Relaxed surfaces of SiLiO4H3 (Pc)

Miller indices refer to the conventional cell with roughly a = 4.3 Å, b = 4.3 Å, c = 8.7 Å, beta = 108.6°. A slab's termination, or an adsorbate's site, needn't be the most stable one. Unless it was free, the lattice is the bulk crystal's, which may come from another functional.

A (010) slab (18 H, 6 Li, 24 O and 6 Si atoms), relaxed in r2SCAN+D4:
54
Lattice="4.1922 0 0 -1.7146 8.0478 0 0 0 26.6549" pbc="T T F"
O 0.383 2.975 7.141
O 1.914 5.049 7.146
Li 0.299 8.021 7.33
H -0.11 2.214 7.53
H 2.416 5.803 7.539
Si 1.151 4.008 8.106
O 3.237 0.969 8.288
O -0.923 7.033 8.301
H 2.532 2.305 8.78
H -0.235 5.696 8.795
O 2.078 3.125 9.169
O 0.226 4.879 9.181
Si 2.398 8.033 9.218
H 1.101 1.756 10.011
H 1.172 6.299 10.017
O 0.831 0.864 10.287
O 1.492 7.169 10.309
Li 3.258 3.976 10.5
Li 2.059 0.085 11.586
O 0.238 3.117 11.835
O 2.051 4.87 11.764
H 2.348 5.767 12.009
H -0.129 2.25 12.172
O -0.913 7.104 12.84
O 3.238 1.014 12.855
Si 1.114 4.06 12.852
H -0.442 6.309 13.263
H 2.512 2.285 13.392
Si 4.067 0.036 13.803
O 2.04 3.08 13.815
O 0.285 5.038 13.8
H 1.11 6.274 14.483
H 1.11 1.743 14.646
O 1.476 7.141 14.82
O 0.812 0.846 14.891
Li 3.298 4.109 15.069
Li 0.305 8 16.155
O 0.253 3.145 16.346
O 2.07 4.888 16.368
H -0.067 2.275 16.638
H 2.339 5.78 16.644
Si 1.16 4.009 17.437
O 3.179 0.855 17.474
O -0.875 7.148 17.486
H 2.718 1.672 17.86
H -0.421 6.329 17.875
O 2.031 3.009 18.353
O 0.284 4.993 18.367
Si 2.39 8.032 18.549
H 1.177 1.779 19.115
H 1.129 6.238 19.125
Li 3.252 3.997 19.325
O 0.675 1.025 19.509
O 1.622 6.999 19.514
